Relaxed crystal structures

BiTh2N2 (I4/mmm), relaxed in HSE06:
{"group": "I4/mmm", "cell": {"a": 4.053, "c": 14.151}, "sites": [["Th", "4e", 0, 0, 0.3306], ["N", "4d", 0, 0.5, 0.25], ["Bi", "2a", 0, 0, 0]]}

La2Th3N4 (R-3m), relaxed in r2SCAN:
{"group": "R-3m", "cell": {"a": 3.672, "c": 46.969}, "sites": [["Th", "3a", 0, 0, 0], ["Th", "6c", 0, 0, 0.3971], ["La", "6c", 0, 0, 0.2071], ["N", "6c", 0, 0, 0.0929], ["N", "6c", 0, 0, 0.3014]]}

Ca2HgTh3N4 (R-3m), relaxed in r2SCAN:
{"group": "R-3m", "cell": {"a": 3.656, "c": 49.98}, "sites": [["Th", "3a", 0, 0, 0], ["Th", "6c", 0, 0, 0.3934], ["Ca", "6c", 0, 0, 0.2158], ["Hg", "3b", 0, 0, 0.5], ["N", "6c", 0, 0, 0.0865], ["N", "6c", 0, 0, 0.3025]]}

LaThBiN (P4/nmm), relaxed in r2SCAN:
{"group": "P4/nmm", "origin": 2, "cell": {"a": 4.759, "c": 9.418}, "sites": [["Th", "2a", 0.75, 0.25, 0], ["N", "2c", 0.25, 0.25, 0.0771], ["La", "2c", 0.25, 0.25, 0.336], ["Bi", "2c", 0.25, 0.25, 0.7036]]}
